Relaxed point defects in AlTaO4 (I41md)

Each is one defect in a periodic cell, named by the atoms that it adds and removes. Nearby atoms may have rearranged, and its site needn't be the most stable one. Unless it was free, the lattice is the bulk crystal's, which may come from another functional.

Ta in place of one Al atom (Al41O168Ta43, charge +2), relaxed in r2SCAN:
252
Lattice="-12.9355 0 5.9142 -6.4677 -12.9355 0 3.2339 3.2339 14.7855" pbc="T T T"
Ta 0.001 0 0.064
O -5.213 -6.46 1.496
Al -6.471 -9.67 1.586
Ta -3.232 -6.467 1.635
O -4.524 -3.225 1.587
O -1.932 -3.233 1.585
Ta -3.318 0.001 1.642
O -1.277 0 1.551
O -6.469 -10.971 2.972
Al -9.703 -9.699 3.049
O -6.471 -8.445 2.985
O -6.466 -4.482 2.978
O -6.47 -1.974 2.978
O -9.707 -11.644 3.064
O -9.701 -7.762 3.061
Ta -6.463 -6.46 3.114
O -3.231 -5.172 3.061
Al -3.229 -3.236 3.055
O -3.239 -1.29 3.064
Ta -6.482 -0.01 3.135
Ta 0.01 -0.002 3.206
O -4.496 -9.708 4.443
O -10.962 -9.707 4.451
O -8.452 -9.707 4.45
O -11.644 -6.47 4.536
Al -9.698 -6.467 4.529
O -7.76 -6.463 4.54
O -5.174 -6.464 4.543
Al -3.232 -6.466 4.525
O -10.962 -3.232 4.459
O -8.447 -3.224 4.461
O -4.486 -3.231 4.456
O -1.976 -3.228 4.455
Al -9.659 -0.002 4.521
O -5.172 -0.001 4.542
Al -3.241 0 4.538
Ta -12.934 -9.732 4.601
Ta -6.477 -9.696 4.596
Ta -6.461 -3.244 4.599
O -7.756 -0.002 4.564
O -1.297 0 4.578
O -16.187 -11.692 5.935
O -9.702 -11.682 5.937
O -16.168 -7.724 5.929
O -9.701 -7.723 5.929
O -3.236 -7.722 5.925
O -9.703 -5.212 5.933
O -3.231 -5.212 5.93
O -3.232 -1.252 5.937
O -9.72 -1.245 5.935
O -12.93 -11.012 6.029
O -6.471 -10.998 6.021
O -12.941 -8.423 6.014
O -6.472 -8.41 6.019
Al -12.936 -6.493 6.008
Al -6.47 -6.467 6.008
O -12.934 -4.545 6.035
O -6.468 -4.526 6.028
O -12.934 -1.992 6.027
O -6.458 -1.94 6.022
Al -6.433 -0.012 6.018
Ta -16.169 -9.697 6.067
Ta -9.701 -9.701 6.068
Ta -9.693 -3.241 6.076
Ta -3.227 -3.233 6.073
Al 0.007 0 6.053
O -14.19 -6.474 7.41
O -11.683 -6.478 7.409
O -7.723 -6.469 7.412
O -5.216 -6.469 7.408
O -7.687 -0.006 7.414
O -5.198 -0.005 7.419
O -1.245 0 7.431
O -17.471 -9.701 7.492
O -14.879 -9.712 7.494
Al -12.934 -9.709 7.49
O -10.999 -9.702 7.494
O -8.413 -9.702 7.499
Al -6.472 -9.704 7.485
O -4.534 -9.705 7.48
Ta -9.703 -6.474 7.548
Ta -3.237 -6.463 7.535
Al -12.932 -3.266 7.504
O -10.997 -3.233 7.497
O -8.406 -3.225 7.502
Al -6.458 -3.23 7.491
O -4.521 -3.232 7.501
O -1.937 -3.23 7.503
O -11.655 0 7.462
Ta -9.601 -0.004 7.557
Ta -3.217 -0.003 7.552
O -12.93 -10.965 8.891
O -6.47 -10.956 8.894
O -12.94 -8.454 8.888
O -6.472 -8.449 8.889
O -12.933 -4.49 8.902
O -6.463 -4.485 8.892
O -12.932 -1.965 8.89
O -6.456 -1.976 8.895
O -16.161 -11.645 8.975
Al -16.178 -9.7 8.955
Al -9.719 -9.701 8.954
O -16.174 -7.763 8.972
O -9.706 -7.763 8.978
O -3.238 -7.766 8.966
Ta -12.934 -6.477 9.027
Ta -6.468 -6.462 9.023
O -9.704 -5.175 8.973
O -3.233 -5.179 8.974
Al -9.703 -3.239 8.968
Al -3.232 -3.236 8.965
O -9.693 -1.293 8.98
O -3.228 -1.288 8.987
Ta 0.016 -0.004 9.043
O -3.233 1.297 8.979
Ta -6.407 -0.004 9.054
O -4.503 -9.702 10.328
O -14.923 -9.703 10.355
O -10.966 -9.702 10.364
O -8.47 -9.699 10.365
Al -9.702 -6.465 10.44
Al -3.237 -6.478 10.421
O -10.955 -3.23 10.37
O -8.446 -3.235 10.369
O -4.485 -3.23 10.372
O -1.979 -3.232 10.372
Al -9.67 -0.001 10.448
Al -3.211 0.017 10.443
Ta -12.951 -9.702 10.503
Ta -6.532 -9.697 10.491
O -14.229 -6.47 10.453
O -11.643 -6.471 10.456
O -7.76 -6.468 10.453
O -5.173 -6.475 10.456
Ta -12.933 -3.243 10.517
Ta -6.472 -3.238 10.51
O -11.624 0.001 10.494
O -7.74 -0.002 10.451
O -5.149 0.003 10.484
O -1.283 0.006 10.465
O -9.706 -7.72 11.845
O -9.702 -5.213 11.846
O -3.235 -5.201 11.823
O -9.689 -1.253 11.848
O -9.689 1.253 11.843
O -3.228 1.267 11.85
O -12.939 -10.996 11.932
O -12.941 -8.412 11.932
O -6.477 -8.412 11.931
O -3.238 -7.728 11.863
Al -12.936 -6.472 11.92
Al -6.471 -6.471 11.919
O -12.935 -4.527 11.94
O -6.465 -4.531 11.937
O -12.931 -1.937 11.94
O -6.463 -1.941 11.937
O 0.003 -1.938 11.937
O -3.221 -1.231 11.852
Al -6.463 0 11.935
Al 0.004 0.007 11.93
O -0.007 1.949 11.931
Ta -16.179 -9.7 11.957
Ta -9.75 -9.689 11.981
Ta -9.7 -3.235 11.986
Ta -3.236 -3.171 11.973
O -14.19 -6.47 13.323
O -11.683 -6.47 13.327
O -7.72 -6.474 13.328
O -5.206 -6.469 13.328
O -11.672 0.004 13.341
O -7.714 0.001 13.33
O -5.205 0.007 13.334
O -1.249 0.015 13.334
O 1.267 0.004 13.333
O -14.884 -9.701 13.394
Al -12.954 -9.703 13.396
O -11.015 -9.701 13.422
O -8.435 -9.698 13.409
Al -6.535 -9.701 13.388
O -4.543 -9.702 13.365
Ta -3.237 -6.341 13.403
Al -12.932 -3.23 13.407
O -10.992 -3.231 13.416
O -8.407 -3.235 13.414
Al -6.468 -3.234 13.401
O -4.523 -3.233 13.409
O -1.943 -3.236 13.406
Ta -9.706 -6.456 13.46
Ta -9.691 -0.002 13.456
Ta -3.23 0.036 13.475
Al -16.177 -9.7 14.814
O -6.456 -8.457 14.805
O -12.945 -8.449 14.805
O -12.936 -4.486 14.809
O -6.466 -4.489 14.806
O -12.929 -1.977 14.813
O -6.467 -1.98 14.805
O 0 -1.977 14.801
O -6.475 1.98 14.807
O 0.012 1.99 14.806
Al -9.72 -9.689 14.867
O -9.709 -7.762 14.886
O -3.236 -7.709 14.895
Ta -12.943 -6.462 14.936
Ta -6.476 -6.461 14.942
O -9.701 -5.177 14.896
O -3.236 -5.156 14.904
Al -9.699 -3.231 14.877
Al -3.231 -3.208 14.88
O -9.696 -1.287 14.892
O -3.228 -1.278 14.888
Ta -6.467 -0.005 14.946
Ta 0.001 -0.005 14.948
O -9.698 1.3 14.886
O -3.237 1.311 14.906
O -14.917 -9.7 16.246
O -10.953 -9.698 16.282
O -8.473 -9.697 16.278
Al -9.711 -6.486 16.349
O -10.953 -3.236 16.285
O -8.446 -3.236 16.285
O -4.485 -3.223 16.283
Al -9.695 0.011 16.341
Ta -12.899 -9.699 16.404
O -14.235 -6.475 16.371
O -11.648 -6.475 16.367
O -7.764 -6.479 16.369
O -5.173 -6.469 16.366
Ta -12.934 -3.235 16.425
Ta -6.46 -3.229 16.423
O -11.629 0.009 16.385
O -7.761 0.007 16.377
O -5.173 0.004 16.374
Al -3.236 0.003 16.363
Ta -16.185 -9.701 17.726
O -9.697 -1.267 17.74
O -12.933 -8.416 17.847
O -9.708 -7.738 17.759
Al -12.936 -6.473 17.832
O -9.705 -5.239 17.758
Al -6.463 0.004 17.84
O -9.699 1.261 17.78
O -6.463 1.948 17.846
O -12.935 -4.531 17.851
Ta -9.697 -3.298 17.886
O -6.469 -1.937 17.851
O -14.2 -6.47 19.24
O -11.683 -6.483 19.24
O -14.871 -9.701 19.273
Al -12.934 -3.234 19.313
O -10.989 -3.234 19.319
Ta -9.696 -0.126 19.322

Al in place of one Ta atom (Al43O168Ta41, charge -2), relaxed in r2SCAN:
252
Lattice="-12.9355 0 5.9142 -6.4677 -12.9355 0 3.2339 3.2339 14.7855" pbc="T T T"
Al 0.002 -0.002 0.169
O -5.215 -6.473 1.498
Al -6.465 -9.749 1.598
Ta -3.234 -6.468 1.631
O -4.533 -3.242 1.583
O -1.947 -3.232 1.583
O -1.228 0 1.563
Ta -3.136 -0.004 1.661
O -6.466 -10.995 2.982
O -6.466 -8.467 2.983
O -6.472 -4.507 2.978
O -6.462 -1.995 2.986
O -9.709 -11.634 3.065
Al -9.703 -9.708 3.059
O -9.705 -7.762 3.067
Ta -6.463 -6.514 3.123
O -3.236 -5.175 3.063
Al -3.24 -3.234 3.054
O -3.243 -1.307 3.065
Ta -6.381 -0.015 3.12
Al 0.001 0 3.102
Ta -6.466 -9.854 4.547
O -10.957 -9.696 4.464
O -8.456 -9.706 4.463
O -4.478 -9.705 4.465
O -11.643 -6.462 4.547
Al -9.7 -6.466 4.534
O -7.766 -6.476 4.539
O -5.169 -6.475 4.543
Al -3.233 -6.467 4.532
O -10.959 -3.238 4.459
O -8.452 -3.243 4.455
O -4.491 -3.248 4.461
O -1.991 -3.23 4.46
Al -9.67 0.001 4.541
O -7.739 -0.001 4.53
Al -3.091 0 4.532
O -1.252 0 4.504
Ta -12.93 -9.716 4.599
Ta -6.467 -3.269 4.594
O -5.145 -0.003 4.566
O -16.164 -11.681 5.939
O -9.688 -11.676 5.944
O -16.167 -7.722 5.934
O -9.704 -7.717 5.938
O -3.231 -7.718 5.941
O -9.698 -5.212 5.938
O -3.237 -5.217 5.94
O -9.697 -1.253 5.939
O -3.221 -1.259 5.944
Al -0.005 0 5.886
O -12.937 -10.992 6.032
O -12.936 -8.404 6.021
O -6.467 -8.44 5.99
Al -12.937 -6.466 6.014
Al -6.469 -6.534 6.007
O -6.471 -4.553 6.026
O -12.939 -4.524 6.028
O -6.472 -1.96 6.018
O -12.937 -1.937 6.023
Al -6.481 -0.012 6.016
O -6.468 -10.989 6.076
Ta -16.159 -9.711 6.078
Ta -9.682 -9.703 6.074
Ta -9.695 -3.223 6.074
Ta -3.222 -3.231 6.07
O -14.19 -6.463 7.415
O -11.682 -6.461 7.415
O -7.722 -6.484 7.418
O -5.214 -6.482 7.419
O -7.736 -0.002 7.416
O -5.222 -0.002 7.417
O -1.265 0.001 7.403
O -17.456 -9.704 7.5
O -14.87 -9.69 7.506
Al -12.926 -9.687 7.498
O -10.993 -9.695 7.501
O -8.413 -9.688 7.519
Al -6.466 -9.672 7.469
O -4.518 -9.688 7.522
Ta -9.704 -6.466 7.549
Al -12.936 -3.187 7.508
O -10.991 -3.23 7.498
O -8.405 -3.242 7.504
Al -6.463 -3.239 7.487
O -4.53 -3.239 7.5
O -1.951 -3.247 7.515
O -11.705 -0.001 7.476
Ta -3.234 -6.466 7.552
Ta -9.796 0 7.575
Ta -3.255 0.001 7.55
O -12.94 -10.94 8.902
O -6.468 -10.945 8.891
O -12.931 -8.427 8.897
O -6.466 -8.442 8.899
O -12.937 -4.467 8.896
O -6.467 -4.49 8.895
O -6.475 -1.982 8.896
O -12.937 -1.941 8.894
O -16.162 -11.629 8.979
Al -16.167 -9.702 8.974
Al -9.703 -9.7 8.973
O -16.171 -7.759 8.979
O -9.705 -7.755 8.986
O -3.224 -7.758 8.989
Ta -6.469 -6.465 9.031
Ta -12.936 -6.421 9.037
O -9.699 -5.172 8.981
O -3.241 -5.177 8.988
Al -9.702 -3.229 8.97
Al -3.243 -3.233 8.967
O -9.696 -1.303 8.979
O -3.242 -1.295 8.982
Ta -6.546 0.014 9.022
Ta -0.025 0.003 8.986
O -3.241 1.296 8.983
O -14.914 -9.688 10.38
O -10.952 -9.693 10.377
O -8.444 -9.7 10.38
O -4.48 -9.699 10.385
Al -9.703 -6.465 10.448
O -10.949 -3.228 10.376
O -8.448 -3.238 10.377
O -4.491 -3.236 10.374
O -1.985 -3.235 10.375
O -11.685 0 10.42
Al -9.844 0.002 10.444
O -5.198 0.001 10.443
Al -3.257 0 10.441
O -1.301 0 10.449
Ta -12.939 -9.667 10.509
Ta -6.455 -9.71 10.505
O -14.234 -6.46 10.456
O -11.638 -6.456 10.457
O -7.762 -6.468 10.463
O -5.174 -6.47 10.462
Al -3.234 -6.471 10.452
Ta -6.477 -3.217 10.506
Ta -12.94 -3.081 10.458
O -7.791 0.003 10.471
O -12.936 -10.977 11.934
O -12.931 -8.383 11.943
O -6.466 -8.409 11.938
O -9.703 -7.72 11.856
O -3.23 -7.723 11.859
Al -6.466 -6.467 11.926
Al -12.935 -6.401 11.921
O -9.7 -5.215 11.854
O -3.236 -5.216 11.854
O -12.937 -4.494 11.902
O -6.468 -4.526 11.933
O -6.471 -1.938 11.943
O -0.005 -1.94 11.937
O -9.718 -1.257 11.859
O -3.244 -1.255 11.851
Al -6.476 0.013 11.912
Al -0.004 0.001 11.905
O -9.718 1.26 11.859
O -3.244 1.253 11.851
O 0.001 1.94 11.941
Ta -16.184 -9.7 11.992
Ta -9.702 -9.701 11.99
Ta -9.724 -3.23 11.985
Ta -3.241 -3.236 11.986
O -12.938 -1.945 11.987
O -14.189 -6.453 13.334
O -7.721 -6.468 13.331
O -5.212 -6.465 13.332
O -11.68 -6.45 13.334
O -11.686 0.001 13.318
O -7.727 0.005 13.327
O -5.219 0.004 13.327
O -1.258 0.001 13.322
O 1.25 -0.005 13.323
O -14.874 -9.696 13.418
Al -12.939 -9.694 13.402
O -10.991 -9.699 13.423
O -8.405 -9.703 13.419
Al -6.465 -9.701 13.408
O -4.523 -9.7 13.43
Al -12.94 -3.262 13.379
O -10.991 -3.245 13.432
O -8.412 -3.236 13.413
Al -6.478 -3.238 13.402
O -4.531 -3.239 13.418
O -1.944 -3.237 13.415
Ta -9.701 -6.463 13.468
Ta -3.231 -6.469 13.477
Ta -9.722 0.004 13.462
Ta -3.238 0.001 13.465
O -12.933 -8.446 14.81
O -6.461 -8.45 14.81
O -12.937 -4.493 14.811
O -6.472 -4.491 14.808
O -12.941 -1.989 14.802
O -6.472 -1.981 14.808
O -0.004 -1.98 14.803
O -6.468 1.982 14.809
O 0.008 1.98 14.808
Al -16.156 -9.7 14.897
Al -9.685 -9.702 14.899
O -9.7 -7.759 14.897
O -3.232 -7.767 14.898
Ta -12.936 -6.472 14.946
Ta -6.466 -6.481 14.948
O -9.696 -5.175 14.903
O -3.234 -5.179 14.901
Al -9.698 -3.23 14.882
Al -3.235 -3.239 14.884
O -9.701 -1.292 14.895
O -3.239 -1.299 14.892
Ta -6.482 0.003 14.937
Ta -0.003 0.008 14.94
O -9.7 1.295 14.899
O -3.234 1.288 14.898
O -14.905 -9.702 16.3
O -10.948 -9.703 16.294
O -8.432 -9.705 16.291
O -10.955 -3.233 16.288
O -8.448 -3.233 16.288
O -4.489 -3.242 16.285
Ta -12.909 -9.705 16.434
O -14.227 -6.467 16.378
O -11.64 -6.468 16.376
Al -9.7 -6.472 16.367
O -7.762 -6.465 16.375
O -5.177 -6.47 16.375
Ta -12.938 -3.222 16.411
Ta -6.463 -3.24 16.42
O -11.657 -0.001 16.355
Al -9.719 0.003 16.36
O -7.767 0.001 16.374
O -5.181 -0.003 16.369
Al -3.239 -0.012 16.367
O -9.691 -7.722 17.771
Al -12.934 -6.464 17.843
O -9.701 -5.212 17.768
O -12.936 -4.524 17.846
O -6.471 -1.943 17.849
O -9.707 -1.253 17.764
Al -6.471 -0.004 17.838
O -9.706 1.254 17.77
Ta -16.151 -9.703 17.931
O -12.931 -8.405 17.857
Ta -9.702 -3.235 17.901
O -6.464 1.936 17.858
O -14.188 -6.463 19.247
O -11.681 -6.465 19.243
O -14.861 -9.703 19.35
Al -12.938 -3.236 19.314
O -10.996 -3.23 19.33
Ta -9.705 -0.004 19.386
